Relaxed structures from a DFT study of H at the Σ3 (111)[1-10] symmetric tilt grain boundary in fcc Ir

They can include metastable forms and reference structures, such as a clean host or a free molecule. Learned potentials proposed many of the starting structures, and made any amorphous part.

A slab (HIr144), relaxed in r2SCAN with the first 12 atoms held:
145
Lattice="8.1564 -4.7091 0 8.1564 4.7091 0 0 0 37.32" pbc="T T F"
Ir 6.118 -3.532 19.77
Ir 8.836 -3.532 19.77
Ir 2.04 -1.178 19.77
Ir 4.759 -1.178 19.77
Ir 7.477 -1.178 19.77
Ir 10.196 -1.178 19.77
Ir 12.915 -1.178 19.77
Ir 3.399 1.177 19.77
Ir 6.118 1.177 19.77
Ir 8.837 1.177 19.77
Ir 11.556 1.177 19.77
Ir 7.477 3.531 19.77
H 8.844 2.742 5.484
Ir 6.12 -3.527 6.504
Ir 8.836 -3.513 6.503
Ir 2.073 -1.158 6.477
Ir 4.762 -1.183 6.504
Ir 7.471 -1.178 6.505
Ir 10.202 -1.178 6.504
Ir 12.911 -1.182 6.504
Ir 8.836 1.138 6.477
Ir 3.396 1.182 6.505
Ir 6.101 1.167 6.503
Ir 11.572 1.167 6.503
Ir 7.442 3.551 6.478
Ir 7.478 -2.748 8.676
Ir 10.194 -2.748 8.676
Ir 3.395 -0.395 8.674
Ir 6.117 -0.39 8.676
Ir 8.836 -0.389 8.674
Ir 11.554 -0.391 8.676
Ir 14.277 -0.395 8.674
Ir 4.76 1.961 8.676
Ir 7.479 1.964 8.669
Ir 10.193 1.964 8.67
Ir 12.912 1.962 8.676
Ir 8.836 4.314 8.669
Ir 7.477 -4.318 10.88
Ir 3.399 -1.963 10.88
Ir 6.118 -1.963 10.88
Ir 8.837 -1.964 10.883
Ir 11.556 -1.963 10.88
Ir 2.04 0.392 10.879
Ir 4.76 0.393 10.883
Ir 7.478 0.392 10.879
Ir 10.196 0.392 10.88
Ir 12.914 0.392 10.882
Ir 6.118 2.747 10.88
Ir 8.837 2.747 10.879
Ir 6.119 -3.533 13.108
Ir 8.837 -3.533 13.108
Ir 2.039 -1.178 13.108
Ir 4.758 -1.179 13.108
Ir 7.478 -1.177 13.108
Ir 10.197 -1.177 13.108
Ir 12.916 -1.179 13.108
Ir 3.398 1.176 13.108
Ir 6.119 1.177 13.108
Ir 8.837 1.177 13.108
Ir 11.555 1.177 13.108
Ir 7.478 3.531 13.109
Ir 4.758 -2.747 15.332
Ir 7.476 -2.747 15.332
Ir 10.195 -2.747 15.332
Ir 0.679 -0.392 15.332
Ir 3.398 -0.392 15.331
Ir 6.117 -0.392 15.332
Ir 8.836 -0.392 15.331
Ir 11.555 -0.392 15.332
Ir 14.273 -0.392 15.331
Ir 4.758 1.962 15.332
Ir 7.476 1.962 15.331
Ir 10.195 1.962 15.332
Ir 7.477 -4.317 17.542
Ir 3.398 -1.962 17.542
Ir 6.117 -1.962 17.541
Ir 8.836 -1.962 17.542
Ir 11.555 -1.962 17.542
Ir 2.039 0.392 17.542
Ir 4.758 0.392 17.542
Ir 7.477 0.392 17.542
Ir 10.196 0.392 17.542
Ir 12.914 0.392 17.542
Ir 6.118 2.747 17.541
Ir 8.836 2.747 17.543
Ir 7.474 -4.316 22.001
Ir 3.396 -1.961 22.001
Ir 6.115 -1.961 22.002
Ir 8.834 -1.961 22.001
Ir 11.553 -1.961 22.002
Ir 2.037 0.394 22.001
Ir 4.756 0.394 22.001
Ir 7.475 0.394 22.001
Ir 10.193 0.394 22.001
Ir 12.912 0.393 22.002
Ir 6.115 2.748 22.002
Ir 8.834 2.748 22.001
Ir 4.756 -2.746 24.211
Ir 7.475 -2.746 24.211
Ir 10.194 -2.746 24.211
Ir 0.678 -0.391 24.211
Ir 3.396 -0.391 24.211
Ir 6.115 -0.391 24.211
Ir 8.834 -0.391 24.211
Ir 11.553 -0.391 24.211
Ir 14.272 -0.391 24.211
Ir 4.756 1.963 24.211
Ir 7.475 1.963 24.211
Ir 10.194 1.963 24.211
Ir 6.117 -3.532 26.442
Ir 8.836 -3.532 26.442
Ir 2.039 -1.177 26.442
Ir 4.758 -1.177 26.442
Ir 7.476 -1.177 26.442
Ir 10.195 -1.177 26.442
Ir 12.914 -1.177 26.442
Ir 3.398 1.177 26.442
Ir 6.117 1.177 26.442
Ir 8.836 1.177 26.442
Ir 11.555 1.177 26.442
Ir 7.476 3.532 26.442
Ir 7.475 -4.316 28.649
Ir 3.397 -1.961 28.649
Ir 6.116 -1.961 28.649
Ir 8.835 -1.961 28.649
Ir 11.553 -1.961 28.649
Ir 2.037 0.393 28.649
Ir 4.756 0.393 28.649
Ir 7.475 0.393 28.649
Ir 10.194 0.393 28.649
Ir 12.913 0.393 28.649
Ir 6.116 2.748 28.649
Ir 8.835 2.748 28.649
Ir 4.757 -2.746 30.82
Ir 7.475 -2.746 30.82
Ir 10.194 -2.746 30.82
Ir 0.678 -0.392 30.82
Ir 3.397 -0.392 30.82
Ir 6.116 -0.392 30.82
Ir 8.835 -0.392 30.82
Ir 11.554 -0.392 30.82
Ir 14.273 -0.392 30.82
Ir 4.757 1.963 30.82
Ir 7.475 1.963 30.82
Ir 10.194 1.963 30.82

A slab (HIr144), relaxed in r2SCAN with the first 12 atoms held:
145
Lattice="8.1564 -4.7091 0 8.1564 4.7091 0 0 0 37.32" pbc="T T F"
Ir 6.118 -3.532 19.77
Ir 8.836 -3.532 19.77
Ir 2.04 -1.178 19.77
Ir 4.759 -1.178 19.77
Ir 7.477 -1.178 19.77
Ir 10.196 -1.178 19.77
Ir 12.915 -1.178 19.77
Ir 3.399 1.177 19.77
Ir 6.118 1.177 19.77
Ir 8.837 1.177 19.77
Ir 11.556 1.177 19.77
Ir 7.477 3.531 19.77
H 10.194 3.53 4.831
Ir 2.038 -1.177 6.413
Ir 6.116 -3.532 6.504
Ir 8.831 -3.522 6.508
Ir 4.768 -1.178 6.508
Ir 7.476 -1.177 6.506
Ir 10.194 -1.178 6.504
Ir 12.913 -1.177 6.506
Ir 3.403 1.187 6.508
Ir 6.117 1.178 6.504
Ir 8.829 1.168 6.508
Ir 11.56 1.168 6.508
Ir 7.465 3.531 6.508
Ir 7.478 -2.752 8.673
Ir 10.194 -2.752 8.677
Ir 4.752 -2.744 8.677
Ir 0.685 -0.396 8.672
Ir 3.391 -0.396 8.671
Ir 6.11 -0.391 8.672
Ir 8.839 -0.387 8.672
Ir 11.55 -0.387 8.672
Ir 14.279 -0.392 8.673
Ir 4.755 1.957 8.672
Ir 7.48 1.965 8.677
Ir 10.194 1.97 8.671
Ir 7.471 -4.313 10.892
Ir 3.399 -1.963 10.879
Ir 6.118 -1.961 10.878
Ir 8.835 -1.962 10.878
Ir 11.556 -1.962 10.878
Ir 2.039 0.392 10.879
Ir 4.764 0.396 10.893
Ir 7.477 0.391 10.878
Ir 10.196 0.385 10.892
Ir 12.914 0.391 10.878
Ir 6.117 2.748 10.878
Ir 8.836 2.746 10.879
Ir 6.119 -3.533 13.106
Ir 8.838 -3.534 13.112
Ir 2.04 -1.178 13.107
Ir 4.757 -1.178 13.112
Ir 7.477 -1.178 13.108
Ir 10.196 -1.176 13.106
Ir 12.915 -1.178 13.108
Ir 3.398 1.175 13.112
Ir 6.117 1.176 13.106
Ir 8.837 1.178 13.112
Ir 11.554 1.178 13.112
Ir 7.479 3.531 13.112
Ir 4.76 -2.748 15.33
Ir 7.476 -2.747 15.333
Ir 10.195 -2.744 15.331
Ir 0.679 -0.393 15.334
Ir 3.398 -0.392 15.334
Ir 6.117 -0.392 15.333
Ir 8.836 -0.393 15.333
Ir 11.554 -0.393 15.333
Ir 14.273 -0.392 15.333
Ir 4.758 1.962 15.333
Ir 7.474 1.961 15.33
Ir 10.195 1.962 15.334
Ir 7.476 -4.317 17.543
Ir 3.398 -1.962 17.542
Ir 6.117 -1.962 17.542
Ir 8.836 -1.962 17.542
Ir 11.555 -1.962 17.542
Ir 2.039 0.392 17.543
Ir 4.758 0.392 17.543
Ir 7.477 0.393 17.542
Ir 10.195 0.392 17.543
Ir 12.914 0.392 17.542
Ir 6.117 2.747 17.541
Ir 8.836 2.747 17.543
Ir 7.474 -4.315 22.001
Ir 3.396 -1.961 22.001
Ir 6.115 -1.961 22.001
Ir 8.834 -1.961 22.001
Ir 11.553 -1.961 22.001
Ir 2.037 0.393 22.001
Ir 4.756 0.394 22.001
Ir 7.475 0.393 22.001
Ir 10.194 0.393 22.001
Ir 12.913 0.393 22.001
Ir 6.115 2.748 22.001
Ir 8.835 2.748 22.001
Ir 4.756 -2.746 24.21
Ir 7.475 -2.746 24.21
Ir 10.194 -2.746 24.21
Ir 0.678 -0.392 24.21
Ir 3.397 -0.392 24.21
Ir 6.116 -0.391 24.21
Ir 8.835 -0.392 24.21
Ir 11.553 -0.392 24.21
Ir 14.272 -0.392 24.21
Ir 4.756 1.963 24.21
Ir 7.475 1.963 24.21
Ir 10.194 1.963 24.21
Ir 6.118 -3.532 26.441
Ir 8.836 -3.532 26.441
Ir 2.039 -1.177 26.441
Ir 4.758 -1.177 26.441
Ir 7.477 -1.177 26.441
Ir 10.196 -1.177 26.441
Ir 12.915 -1.177 26.441
Ir 3.399 1.177 26.441
Ir 6.118 1.177 26.441
Ir 8.836 1.177 26.441
Ir 11.555 1.177 26.441
Ir 7.477 3.532 26.441
Ir 7.476 -4.316 28.647
Ir 3.398 -1.961 28.647
Ir 6.116 -1.961 28.647
Ir 8.835 -1.962 28.647
Ir 11.554 -1.962 28.647
Ir 2.038 0.393 28.647
Ir 4.757 0.393 28.647
Ir 7.476 0.393 28.647
Ir 10.195 0.393 28.647
Ir 12.913 0.393 28.647
Ir 6.116 2.748 28.647
Ir 8.835 2.748 28.647
Ir 4.757 -2.747 30.817
Ir 7.476 -2.747 30.817
Ir 10.195 -2.746 30.818
Ir 0.679 -0.392 30.817
Ir 3.398 -0.392 30.817
Ir 6.117 -0.392 30.817
Ir 8.836 -0.392 30.817
Ir 11.554 -0.392 30.817
Ir 14.273 -0.392 30.817
Ir 4.757 1.963 30.817
Ir 7.476 1.963 30.818
Ir 10.195 1.962 30.817

A slab (HIr144), relaxed in r2SCAN with the first 12 atoms held:
145
Lattice="8.1564 -4.7091 0 8.1564 4.7091 0 0 0 37.32" pbc="T T F"
Ir 6.118 -3.532 19.77
Ir 8.836 -3.532 19.77
Ir 2.04 -1.178 19.77
Ir 4.759 -1.178 19.77
Ir 7.477 -1.178 19.77
Ir 10.196 -1.178 19.77
Ir 12.915 -1.178 19.77
Ir 3.399 1.177 19.77
Ir 6.118 1.177 19.77
Ir 8.837 1.177 19.77
Ir 11.556 1.177 19.77
Ir 7.477 3.531 19.77
Ir 6.118 -3.532 6.502
Ir 8.837 -3.532 6.502
Ir 2.04 -1.178 6.502
Ir 4.759 -1.178 6.502
Ir 7.477 -1.178 6.502
Ir 10.196 -1.178 6.502
Ir 12.915 -1.178 6.502
Ir 3.399 1.177 6.502
Ir 6.118 1.177 6.502
Ir 8.837 1.177 6.502
Ir 11.556 1.177 6.502
Ir 7.477 3.531 6.502
Ir 4.758 -2.747 8.672
Ir 7.477 -2.747 8.672
Ir 10.196 -2.747 8.672
Ir 0.68 -0.393 8.672
Ir 3.399 -0.393 8.672
Ir 6.118 -0.393 8.672
Ir 8.837 -0.393 8.672
Ir 11.555 -0.393 8.672
Ir 14.274 -0.393 8.672
Ir 4.758 1.962 8.672
Ir 7.477 1.962 8.672
Ir 10.196 1.962 8.672
Ir 7.478 -4.318 10.88
Ir 3.4 -1.963 10.88
Ir 6.119 -1.963 10.88
Ir 8.837 -1.963 10.88
Ir 11.556 -1.963 10.88
Ir 2.04 0.392 10.88
Ir 4.759 0.392 10.879
Ir 7.478 0.392 10.88
Ir 10.197 0.392 10.88
Ir 12.915 0.392 10.879
Ir 6.119 2.746 10.88
Ir 8.837 2.746 10.88
Ir 6.119 -3.533 13.108
Ir 8.838 -3.533 13.108
Ir 2.04 -1.178 13.108
Ir 4.759 -1.178 13.108
Ir 7.478 -1.178 13.108
Ir 10.197 -1.178 13.108
Ir 12.916 -1.178 13.108
Ir 3.4 1.176 13.108
Ir 6.119 1.176 13.108
Ir 8.838 1.176 13.108
Ir 11.556 1.176 13.108
Ir 7.478 3.531 13.108
Ir 4.758 -2.747 15.332
Ir 7.477 -2.747 15.331
Ir 10.196 -2.747 15.332
Ir 0.68 -0.393 15.332
Ir 3.399 -0.393 15.332
Ir 6.118 -0.393 15.332
Ir 8.836 -0.393 15.332
Ir 11.555 -0.393 15.332
Ir 14.274 -0.393 15.332
Ir 4.758 1.962 15.332
Ir 7.477 1.962 15.331
Ir 10.196 1.962 15.332
Ir 7.477 -4.317 17.542
Ir 3.399 -1.963 17.542
Ir 6.118 -1.962 17.541
Ir 8.836 -1.963 17.541
Ir 11.555 -1.962 17.542
Ir 2.039 0.392 17.542
Ir 4.758 0.392 17.541
Ir 7.477 0.392 17.542
Ir 10.196 0.392 17.542
Ir 12.915 0.392 17.541
Ir 6.118 2.747 17.542
Ir 8.836 2.747 17.541
Ir 7.474 -4.315 22.002
Ir 3.396 -1.961 22.002
Ir 6.114 -1.961 22.002
Ir 8.833 -1.961 22.001
Ir 11.552 -1.961 22.002
Ir 2.036 0.394 22.002
Ir 4.755 0.394 22.001
Ir 7.474 0.394 22.002
Ir 10.193 0.393 22.002
Ir 12.912 0.394 22.001
Ir 6.114 2.748 22.002
Ir 8.833 2.748 22
Ir 4.756 -2.747 24.212
Ir 7.474 -2.745 24.212
Ir 10.193 -2.745 24.211
Ir 3.395 -0.392 24.211
Ir 6.114 -0.391 24.212
Ir 8.834 -0.39 24.211
Ir 11.553 -0.392 24.212
Ir 14.273 -0.392 24.211
Ir 4.755 1.963 24.211
Ir 7.475 1.964 24.21
Ir 10.192 1.964 24.21
Ir 8.834 4.317 24.21
Ir 6.116 -3.531 26.441
Ir 8.835 -3.532 26.441
Ir 2.039 -1.177 26.444
Ir 4.758 -1.177 26.441
Ir 7.475 -1.178 26.441
Ir 10.195 -1.178 26.441
Ir 12.913 -1.177 26.441
Ir 3.398 1.178 26.441
Ir 6.116 1.177 26.441
Ir 8.835 1.177 26.444
Ir 11.554 1.177 26.441
Ir 7.475 3.532 26.444
Ir 6.115 -1.961 28.647
Ir 8.834 -1.961 28.645
Ir 11.553 -1.962 28.647
Ir 2.035 0.389 28.647
Ir 4.756 0.393 28.645
Ir 7.477 0.397 28.647
Ir 10.19 0.396 28.648
Ir 12.912 0.393 28.645
Ir 15.632 0.389 28.648
Ir 6.119 2.749 28.648
Ir 11.549 2.749 28.648
Ir 8.834 2.748 28.651
Ir 4.758 -2.743 30.818
Ir 7.471 -2.747 30.818
Ir 10.198 -2.748 30.817
Ir 3.412 -0.383 30.814
Ir 6.119 -0.395 30.817
Ir 8.835 -0.409 30.814
Ir 11.55 -0.395 30.818
Ir 14.257 -0.383 30.814
Ir 4.754 1.967 30.818
Ir 0.679 -0.353 30.852
Ir 7.442 1.943 30.852
Ir 10.227 1.943 30.851
H 8.824 2.753 31.827
